Relaxed point defects in In2Te (P-3m1)

Each is one defect in a periodic cell, named by the atoms that it adds and removes. Nearby atoms may have rearranged, and its site needn't be the most stable one. Unless it was free, the lattice is the bulk crystal's, which may come from another functional.

One interstitial O atom (In48OTe24), relaxed in r2SCAN+rVV10 with the lattice free:
73
Lattice="0 0 11.17 12.9549 7.4795 0 -12.9549 7.4795 0" pbc="T T T"
Te -2.144 3.714 -0.001
Te -6.49 11.193 -0.001
Te 2.161 11.217 -0.001
In -6.479 6.216 1.778
In -2.127 6.218 1.824
In 2.161 6.212 1.778
In 6.448 6.218 1.824
In -4.329 9.926 1.824
In 8.65 9.926 1.824
In -0.017 9.98 1.824
In 4.338 9.98 1.824
In -2.155 13.696 1.778
In 0.273 2.318 1.863
In -10.794 6.528 1.863
In -8.906 9.798 1.863
O -10.794 8.708 2.445
In -2.07 1.26 3.637
In 0.018 4.877 3.637
In 4.303 4.877 3.637
In -8.706 5.028 3.637
In -6.563 8.739 3.637
In 0.072 12.508 3.637
In -4.335 4.979 3.682
In -2.158 8.708 3.726
In 2.161 8.687 3.682
In 6.479 8.708 3.726
In -4.299 12.458 3.682
In -10.794 8.708 4.545
Te -6.48 3.741 5.543
Te -2.139 3.711 5.507
Te 0.016 7.449 5.543
Te 4.305 7.449 5.543
Te -4.335 7.455 5.543
Te 8.656 7.455 5.543
Te -6.495 11.19 5.507
Te -2.154 11.22 5.543
Te 2.161 11.223 5.507
Te 2.161 3.838 5.694
Te -8.534 7.403 5.694
Te -0.099 14.883 5.694
In -2.175 6.224 7.34
In 6.497 6.224 7.34
In 0.003 9.935 7.34
In 4.319 9.935 7.34
In -4.3 9.965 7.34
In 8.621 9.965 7.34
In -0.095 2.531 7.481
In -6.319 6.124 7.514
In 2.161 6.395 7.514
In -8.539 10.01 7.481
In -2.314 13.604 7.514
In 2.161 13.583 7.481
In -10.794 8.708 9.201
In -0.033 5.013 9.307
In 4.354 5.013 9.307
In -6.42 8.715 9.307
In -2.158 8.708 9.261
In 6.479 8.708 9.261
In 10.742 8.715 9.307
In -0.02 12.396 9.307
In 4.341 12.396 9.307
In -4.19 4.895 9.351
In 2.161 8.855 9.351
In -4.444 12.374 9.351
Te 2.161 3.753 11.057
Te -8.608 7.446 11.057
Te -4.288 7.459 11.119
Te -0.011 7.488 11.119
Te 4.332 7.488 11.119
Te 8.609 7.459 11.119
Te -2.175 11.177 11.119
Te 6.496 11.177 11.119
Te -0.026 14.925 11.057
